Relaxed structures: Pmc21 AlInN2(110) [wurtzite (10-10)] on I4/mmm KAgO(110)

2 cells of AlInN2(110) on 2 of KAgO(110), with [001] along [001]; the film is strained by +4.2% and +0.7% in the plane and −1.9% along its normal. The learned potential PET-MAD placed the film on the substrate, for up to three pairs of terminations. DFT then relaxed up to 6 Å on each side of the interface, with the rest of the substrate held and the rest of the film rigid, and the same atoms of each slab alone.

The interface (24 Ag, 28 Al, 28 In, 24 K, 56 N and 24 O atoms), relaxed in r2SCAN+rVV10:
184
Lattice="5.4058 0 0 0 13.8209 0 0 0 51.2" pbc="T T F"
K 0.003 2.284 6.712
K 2.707 4.626 6.714
K 2.706 9.194 6.712
K 0.004 11.537 6.714
O 2.706 2.049 6.995
O 0.004 4.86 6.992
Ag 0.001 6.909 6.985
O 0.003 8.96 6.995
O 2.707 11.771 6.992
Ag 2.704 13.819 6.985
Ag 2.705 2.085 9.043
Ag 0.003 4.83 9.04
Ag 0.002 8.995 9.043
Ag 2.706 11.74 9.04
Ag 2.703 0 11.108
O 2.703 2.047 11.088
O 0 4.864 11.088
Ag 0 6.91 11.108
O 0 8.957 11.088
O 2.703 11.774 11.088
K 0 2.214 11.255
K 2.703 4.697 11.255
K 2.703 9.124 11.255
K 0 11.607 11.255
K 2.703 2.214 13.738
K 0 4.697 13.738
K 0 9.124 13.738
K 2.703 11.607 13.738
Ag 0 0 13.884
O 0 2.047 13.904
O 2.703 4.864 13.904
Ag 2.703 6.91 13.884
O 2.703 8.957 13.904
O 0 11.774 13.904
Ag 0 2.067 15.951
Ag 2.703 4.843 15.951
Ag 2.703 8.977 15.951
Ag 0 11.754 15.951
Ag 0 0 18.018
O 0 2.047 17.998
O 2.703 4.864 17.998
Ag 2.703 6.91 18.018
O 2.703 8.957 17.998
O 0 11.774 17.998
K 2.703 2.214 18.165
K 0 4.697 18.165
K 0 9.124 18.165
K 2.703 11.607 18.165
K 0.094 2.232 20.628
K 2.517 4.696 20.617
K 2.649 9.108 20.638
K 0.176 11.594 20.601
O 2.717 2.003 20.715
O 0.028 8.894 20.744
Ag 2.816 13.779 20.88
Ag 5.307 6.854 20.982
O 2.901 11.737 21.01
O 5.203 4.823 21.178
Ag 3.272 2.209 22.676
Ag 4.925 9.169 22.708
Ag 3.432 11.769 23.041
Ag 4.393 4.851 23.137
O 3.946 2.392 24.597
Ag 3.97 7.351 24.617
O 4.239 9.364 24.604
K 0.876 12.906 24.569
Ag 3.629 0.387 24.702
K 1.29 6.213 24.691
K 1.232 3.108 24.852
K 1.684 9.989 24.973
O 3.704 5.358 25.091
O 3.544 12.204 25.133
N 0.639 4.978 26.926
Al 4.199 5.169 26.888
N 0.589 11.868 26.939
Al 4.144 12.061 26.907
In 4.183 1.834 27.003
In 4.252 8.738 27.029
N 0.888 1.859 27.099
N 0.937 8.75 27.142
N 3.316 3.661 27.655
N 3.298 10.54 27.66
In 1.427 6.776 27.833
N 3.631 6.784 27.825
In 1.387 13.698 27.78
N 3.598 13.695 27.824
Al 1.412 3.534 27.856
Al 1.393 10.441 27.885
In 4.132 3.531 29.685
N 0.922 3.614 29.721
Al 4.152 6.871 29.705
In 4.121 10.441 29.696
N 0.91 10.527 29.739
Al 4.142 13.787 29.698
N 0.627 6.727 29.826
N 0.622 13.642 29.802
N 3.332 5.354 30.499
N 3.327 12.268 30.499
N 3.621 1.607 30.629
In 1.408 1.664 30.592
Al 1.439 5.227 30.626
N 3.622 8.514 30.631
In 1.411 8.577 30.6
Al 1.432 12.15 30.621
Al 4.142 1.682 32.511
In 4.131 5.216 32.482
N 0.923 5.295 32.456
Al 4.142 8.593 32.511
In 4.131 12.126 32.482
N 0.923 12.206 32.456
N 0.632 1.563 32.608
N 0.632 8.473 32.608
N 3.335 0.139 33.303
N 3.335 7.049 33.303
Al 1.44 0.02 33.399
In 1.427 3.397 33.426
Al 1.44 6.931 33.399
In 1.427 10.307 33.426
N 3.628 3.32 33.454
N 3.628 10.23 33.454
In 4.131 0.003 35.285
N 0.923 0.082 35.259
Al 4.142 3.38 35.314
In 4.131 6.913 35.285
N 0.923 6.993 35.259
Al 4.142 10.29 35.314
N 0.632 3.26 35.411
N 0.632 10.171 35.411
N 3.335 1.836 36.105
N 3.335 8.746 36.105
Al 1.44 1.718 36.202
In 1.427 5.094 36.229
Al 1.44 8.628 36.202
In 1.427 12.005 36.229
N 3.628 5.017 36.257
N 3.628 11.928 36.257
In 4.131 1.7 38.088
N 0.923 1.78 38.062
Al 4.142 5.077 38.117
In 4.131 8.611 38.088
N 0.923 8.69 38.062
Al 4.142 11.988 38.117
N 0.632 4.958 38.214
N 0.632 11.868 38.214
N 3.335 3.533 38.908
N 3.335 10.444 38.908
Al 1.44 3.415 39.005
In 1.427 6.792 39.032
Al 1.44 10.326 39.005
In 1.427 13.702 39.032
N 3.628 6.715 39.059
N 3.628 13.625 39.059
In 4.095 3.422 40.928
N 0.901 3.496 40.868
Al 4.128 6.768 40.91
In 4.095 10.333 40.928
N 0.901 10.406 40.868
Al 4.128 13.678 40.91
N 0.627 6.657 41.019
N 0.627 13.567 41.019
N 3.324 5.261 41.726
N 3.324 12.171 41.726
N 3.621 1.483 41.809
In 1.426 1.596 41.764
Al 1.442 5.117 41.767
N 3.621 8.393 41.809
In 1.426 8.506 41.764
Al 1.442 12.028 41.767
Al 4.078 1.554 43.732
N 0.849 5.188 43.651
Al 4.078 8.464 43.732
N 0.849 12.098 43.651
N 0.582 1.45 43.845
In 4.065 5.17 43.802
N 0.582 8.361 43.845
In 4.065 12.081 43.802
Al 1.527 6.821 44.239
Al 1.527 13.732 44.239
N 3.548 3.211 44.411
In 1.497 3.282 44.443
N 3.548 10.121 44.411
In 1.497 10.192 44.443
N 3.272 0.072 44.501
N 3.272 6.983 44.501

The strained slab of Pmc21 AlInN2(110) [wurtzite (10-10)] alone (28 Al, 28 In and 56 N atoms), relaxed in r2SCAN+rVV10:
112
Lattice="5.4058 0 0 0 13.8209 0 0 0 30.72" pbc="T T F"
N 0.583 5.015 6.602
N 0.583 11.925 6.602
In 4.221 1.812 6.669
N 0.868 1.88 6.715
In 4.221 8.722 6.669
N 0.868 8.791 6.715
Al 4.248 5.182 6.876
Al 4.248 12.092 6.877
N 3.302 3.64 7.278
In 1.383 6.828 7.307
N 3.302 10.55 7.279
In 1.383 13.738 7.307
Al 1.389 3.541 7.378
Al 1.389 10.451 7.378
N 3.574 6.82 7.466
N 3.574 13.73 7.466
In 4.144 3.501 9.348
N 0.928 3.614 9.309
Al 4.157 6.892 9.347
In 4.145 10.412 9.348
N 0.929 10.524 9.309
Al 4.156 13.802 9.348
N 0.632 6.738 9.392
N 0.631 13.649 9.392
N 3.341 5.352 10.095
N 3.34 12.262 10.095
In 1.404 1.668 10.183
Al 1.436 5.237 10.203
In 1.404 8.578 10.183
Al 1.436 12.148 10.203
N 3.618 1.601 10.252
N 3.618 8.511 10.252
Al 4.155 1.681 12.114
In 4.144 5.215 12.084
N 0.936 5.294 12.058
Al 4.155 8.591 12.114
In 4.144 12.125 12.084
N 0.936 12.204 12.058
N 0.646 1.562 12.21
N 0.646 8.472 12.21
N 3.348 0.137 12.905
N 3.348 7.047 12.905
Al 1.453 0.019 13.001
In 1.441 3.395 13.029
Al 1.453 6.93 13.001
In 1.441 10.306 13.029
N 3.642 3.318 13.056
N 3.642 10.229 13.056
In 4.144 0.002 14.887
N 0.936 0.081 14.861
Al 4.155 3.378 14.916
In 4.144 6.912 14.887
N 0.936 6.991 14.861
Al 4.155 10.289 14.916
N 0.646 3.259 15.013
N 0.646 10.169 15.013
N 3.348 1.835 15.708
N 3.348 8.745 15.708
Al 1.453 1.717 15.804
In 1.441 5.093 15.831
Al 1.453 8.627 15.804
In 1.441 12.003 15.831
N 3.642 5.016 15.859
N 3.642 11.926 15.859
In 4.144 1.699 17.69
N 0.936 1.778 17.664
Al 4.155 5.076 17.719
In 4.144 8.61 17.69
N 0.936 8.689 17.664
Al 4.155 11.986 17.719
N 0.646 4.956 17.816
N 0.646 11.867 17.816
N 3.348 3.532 18.51
N 3.348 10.442 18.51
Al 1.453 3.414 18.607
In 1.441 6.79 18.634
Al 1.453 10.325 18.607
In 1.441 13.701 18.634
N 3.642 6.713 18.662
N 3.642 13.624 18.662
In 4.109 3.421 20.53
N 0.915 3.494 20.47
Al 4.142 6.766 20.512
In 4.109 10.331 20.53
N 0.915 10.405 20.47
Al 4.142 13.677 20.512
N 0.641 6.655 20.621
N 0.641 13.565 20.621
N 3.337 5.26 21.328
N 3.337 12.17 21.328
N 3.635 1.481 21.411
In 1.439 1.595 21.366
Al 1.456 5.116 21.369
N 3.635 8.392 21.411
In 1.439 8.505 21.366
Al 1.456 12.027 21.369
Al 4.091 1.553 23.334
N 0.863 5.186 23.253
Al 4.091 8.463 23.334
N 0.863 12.097 23.253
N 0.596 1.449 23.447
In 4.078 5.169 23.404
N 0.596 8.359 23.447
In 4.078 12.079 23.404
Al 1.541 6.82 23.841
Al 1.541 13.73 23.841
N 3.561 3.209 24.013
In 1.51 3.28 24.045
N 3.561 10.12 24.013
In 1.51 10.191 24.045
N 3.285 0.071 24.103
N 3.285 6.981 24.103
